Relaxed surfaces of Cu3Se (I-43d)

Miller indices refer to the conventional cell with roughly a = 9.7 Å. A slab's termination, or an adsorbate's site, needn't be the most stable one. Unless it was free, the lattice is the bulk crystal's, which may come from another functional.

A (100) slab (72 Cu and 24 Se atoms), relaxed in r2SCAN with the first 36 atoms held:
96
Lattice="9.8016 0 0 0 9.8016 0 0 0 28.137" pbc="T T F"
Cu 9.09 6.291 11.265
Cu 0.711 8.411 11.265
Cu 0.711 1.391 11.971
Cu 9.09 3.51 11.971
Se 6.896 1.995 12.073
Se 2.905 2.905 12.073
Cu 4.548 1.06 12.329
Cu 5.254 3.841 12.329
Cu 6.998 5.612 12.678
Cu 2.803 9.09 12.678
Cu 3.162 5.254 13.009
Cu 6.64 9.449 13.009
Cu 1.391 6.998 13.357
Cu 8.411 7.704 13.357
Se 9.347 5.356 13.614
Se 0.455 9.347 13.614
Cu 8.742 1.739 13.716
Cu 1.06 3.162 13.716
Cu 5.961 1.739 14.421
Cu 3.841 3.162 14.421
Se 5.356 5.356 14.523
Se 4.446 9.347 14.523
Cu 3.51 6.998 14.78
Cu 6.291 7.704 14.78
Cu 1.739 5.254 15.128
Cu 8.063 9.449 15.128
Cu 7.704 5.612 15.459
Cu 2.098 9.09 15.459
Cu 0.353 1.06 15.808
Cu 9.449 3.841 15.808
Se 7.806 1.995 16.064
Se 1.995 2.905 16.064
Cu 4.189 1.391 16.166
Cu 5.612 3.51 16.166
Cu 5.612 6.291 16.872
Cu 4.189 8.411 16.872
Se 3.881 0.973 6.561
Se 5.921 3.928 6.561
Se 1.981 6.9 7.341
Se 7.82 7.802 7.341
Cu 5.975 1.886 7.811
Cu 3.826 3.015 7.811
Cu 2.2 1.168 8.111
Cu 7.601 3.732 8.111
Cu 2.768 5.006 8.409
Cu 7.034 9.697 8.409
Cu 5.407 5.15 8.484
Cu 4.394 9.552 8.484
Cu 7.997 6.006 8.891
Cu 3.759 7.145 8.896
Cu 6.042 7.557 8.896
Cu 1.804 8.697 8.891
Cu 0.764 6.395 9.324
Cu 9.038 8.308 9.324
Cu 7.867 1.82 9.566
Cu 1.934 3.081 9.566
Se 0.405 0.735 9.653
Se 9.397 4.166 9.653
Cu 5.627 1.025 10.109
Cu 4.175 3.876 10.109
Cu 2.993 0.676 10.454
Cu 6.808 4.225 10.454
Cu 5.213 6.043 10.79
Cu 4.589 8.659 10.79
Se 2.875 6.932 11.409
Se 6.926 7.771 11.409
Se 2.025 6.932 16.728
Se 7.776 7.771 16.728
Cu 9.49 6.043 17.347
Cu 0.312 8.659 17.347
Cu 1.908 0.676 17.683
Cu 7.894 4.225 17.683
Cu 9.075 1.025 18.028
Cu 0.726 3.876 18.028
Se 4.496 0.735 18.484
Se 5.305 4.166 18.484
Cu 6.835 1.82 18.571
Cu 2.967 3.081 18.571
Cu 4.137 6.395 18.813
Cu 5.665 8.308 18.813
Cu 6.705 6.006 19.246
Cu 1.142 7.145 19.241
Cu 8.66 7.557 19.241
Cu 3.096 8.697 19.246
Cu 2.133 5.006 19.728
Cu 9.295 5.15 19.653
Cu 0.507 9.552 19.653
Cu 7.668 9.697 19.728
Cu 2.7 1.168 20.026
Cu 7.101 3.732 20.026
Cu 8.727 1.886 20.326
Cu 1.075 3.015 20.326
Se 2.92 6.9 20.796
Se 6.882 7.802 20.796
Se 1.02 0.973 21.576
Se 8.781 3.928 21.576

A (211) slab (72 Cu and 24 Se atoms), relaxed in r2SCAN with the first 36 atoms held:
96
Lattice="8.4885 0 0 0 13.8616 0 0 0 26.0725" pbc="T T F"
Se 5.396 9.753 10.999
Se 1.152 11.04 10.999
Cu 0.002 1.986 11.071
Cu 4.247 4.945 11.071
Se 2.203 3.465 11.371
Se 6.447 3.465 11.371
Cu 4.433 7.431 11.367
Cu 0.188 13.362 11.367
Cu 2.234 0.999 11.663
Cu 6.478 5.932 11.663
Cu 7.262 8.41 11.94
Cu 3.018 12.382 11.94
Cu 3.234 9.896 12.214
Cu 7.479 10.896 12.214
Cu 4.649 0.48 12.517
Cu 0.405 6.451 12.517
Cu 4.247 2.985 12.802
Cu 0.002 3.946 12.802
Se 2.567 7.574 13
Se 6.811 13.218 13
Cu 0.819 9.416 13.09
Cu 5.063 11.376 13.09
Cu 0.405 0.98 13.383
Cu 6.478 1.979 13.361
Cu 2.234 4.952 13.361
Cu 4.649 5.951 13.383
Se 2.567 0 14.115
Se 6.811 6.931 14.115
Cu 7.076 9.397 14.241
Cu 2.832 11.395 14.241
Cu 4.433 1.486 14.807
Cu 0.188 5.445 14.807
Se 8.226 2.822 15.001
Se 3.982 4.109 15.001
Cu 2.832 8.917 15.073
Cu 7.076 11.875 15.073
Se 6.71 0.917 7.174
Se 2.466 6.014 7.174
Cu 0.698 0.784 7.314
Cu 4.942 6.146 7.314
Se 8.085 9.691 7.574
Se 3.841 11.101 7.574
Cu 7.007 7.535 7.991
Cu 2.763 13.258 7.991
Cu 2.76 2.024 8.098
Cu 5.348 2.641 8.066
Cu 1.104 4.29 8.066
Cu 7.005 4.907 8.098
Cu 1.39 8.055 8.252
Cu 5.634 12.737 8.252
Cu 7.947 2.605 8.552
Cu 3.702 4.326 8.552
Cu 5.925 10.239 8.591
Cu 1.68 10.554 8.591
Cu 3.638 9.162 9.214
Cu 7.882 11.631 9.214
Cu 7.455 0.19 9.34
Cu 3.211 6.741 9.34
Cu 1.343 0.618 9.512
Cu 5.587 6.313 9.512
Cu 4.14 2.464 10.156
Cu 8.384 4.467 10.156
Se 8.294 6.96 10.206
Se 4.05 13.833 10.206
Cu 1.832 8.37 10.697
Cu 6.076 12.423 10.697
Se 0.675 10.439 15.314
Se 4.919 10.353 15.314
Cu 6.681 0.409 15.44
Cu 1.96 1.989 15.417
Cu 6.205 4.942 15.417
Cu 2.437 6.522 15.44
Cu 4.905 7.247 15.79
Cu 0.66 13.545 15.79
Cu 6.236 2.71 16.51
Cu 1.992 4.22 16.51
Cu 0.763 8.415 16.599
Cu 5.008 12.377 16.599
Cu 3.04 0.231 16.858
Cu 7.284 6.699 16.858
Cu 3.803 2.662 17.099
Cu 8.048 4.268 17.099
Cu 3.19 8.08 17.352
Cu 7.435 12.712 17.352
Se 5.298 0.712 17.486
Se 1.054 6.219 17.486
Cu 1.475 2.155 17.732
Cu 5.719 4.776 17.732
Cu 6.751 8.893 17.851
Cu 2.506 11.9 17.851
Cu 4.521 10.338 18.016
Cu 0.277 10.455 18.016
Se 5.257 7.063 18.211
Se 1.012 13.729 18.211
Se 2.385 9.766 18.845
Se 6.629 11.026 18.845
